Relaxed structures: Fm-3m PbSe(100) on I4/mcm SrS2(001)

2 cells of PbSe(100) on 1 of SrS2(001), with [010] along [010]; the film is strained by −0.7% and −0.7% in the plane and +0.4% along its normal. The learned potential PET-MAD placed the film on the substrate, for up to three pairs of terminations. DFT then relaxed up to 6 Å on each side of the interface, with the rest of the substrate held and the rest of the film rigid, and the same atoms of each slab alone.

The interface (16 Pb, 20 S, 16 Se and 10 Sr atoms), relaxed in r2SCAN+rVV10:
62
Lattice="6.1029 0 0 0 6.1029 0 0 0 56" pbc="T T F"
S 2.316 0.745 6.535
S 3.786 5.364 6.534
Sr 3.056 3.053 8.159
Sr 0.003 6.098 8.15
S 0.743 2.308 10.005
S 5.358 3.8 10.012
S 3.799 0.743 10.11
S 2.304 5.358 10.111
Sr 0 0 11.979
Sr 3.051 3.051 11.979
S 2.308 0.743 13.888
S 5.359 2.308 13.888
S 0.743 3.795 13.888
S 3.795 5.359 13.888
Sr 0 0 15.797
Sr 3.051 3.051 15.797
S 3.795 0.743 17.706
S 0.743 2.308 17.706
S 5.359 3.795 17.706
S 2.308 5.359 17.706
Sr 0 0 19.614
Sr 3.051 3.051 19.614
S 2.305 0.747 21.473
S 3.799 5.355 21.473
S 5.357 2.304 21.581
S 0.748 3.798 21.582
Sr 0.002 0 23.442
Sr 3.053 3.052 23.442
S 3.796 0.743 25.011
S 2.315 5.365 25.012
Se 1.493 1.578 27.898
Se 4.635 4.538 27.893
Pb 4.535 1.482 28.008
Pb 1.587 4.637 28.009
Pb 1.516 1.555 30.907
Pb 4.611 4.563 30.905
Se 4.572 1.516 30.972
Se 1.555 4.601 30.974
Se 1.539 1.534 34.063
Pb 4.59 1.534 34.063
Pb 1.539 4.585 34.063
Se 4.59 4.585 34.063
Pb 1.539 1.534 37.149
Se 4.59 1.534 37.149
Se 1.539 4.585 37.149
Pb 4.59 4.585 37.149
Se 1.539 1.534 40.234
Pb 4.59 1.534 40.234
Pb 1.539 4.585 40.234
Se 4.59 4.585 40.234
Pb 1.539 1.534 43.319
Se 4.59 1.534 43.319
Se 1.539 4.585 43.319
Pb 4.59 4.585 43.319
Se 1.542 1.526 46.516
Pb 4.592 1.53 46.531
Pb 1.541 4.581 46.531
Se 4.594 4.577 46.516
Pb 1.542 1.53 49.399
Se 4.602 1.523 49.436
Se 1.55 4.574 49.436
Pb 4.593 4.581 49.399

The strained slab of Fm-3m PbSe(100) alone (16 Pb and 16 Se atoms), relaxed in r2SCAN+rVV10:
32
Lattice="6.1029 0 0 0 6.1029 0 0 0 34.56" pbc="T T F"
Se 1.544 1.535 6.532
Se 4.595 4.586 6.532
Pb 4.591 1.537 6.587
Pb 1.54 4.588 6.587
Pb 1.542 1.536 9.468
Se 4.594 1.535 9.492
Se 1.543 4.586 9.492
Pb 4.593 4.587 9.468
Se 1.538 1.539 12.652
Pb 4.59 1.539 12.652
Pb 1.538 4.59 12.652
Se 4.59 4.59 12.652
Pb 1.538 1.539 15.737
Se 4.59 1.539 15.737
Se 1.538 4.59 15.737
Pb 4.59 4.59 15.737
Se 1.538 1.539 18.823
Pb 4.59 1.539 18.823
Pb 1.538 4.59 18.823
Se 4.59 4.59 18.823
Pb 1.538 1.539 21.908
Se 4.59 1.539 21.908
Se 1.538 4.59 21.908
Pb 4.59 4.59 21.908
Se 1.542 1.531 25.104
Pb 4.592 1.535 25.119
Pb 1.54 4.586 25.119
Se 4.593 4.582 25.104
Pb 1.541 1.535 27.988
Se 4.601 1.528 28.024
Se 1.55 4.579 28.024
Pb 4.593 4.586 27.988
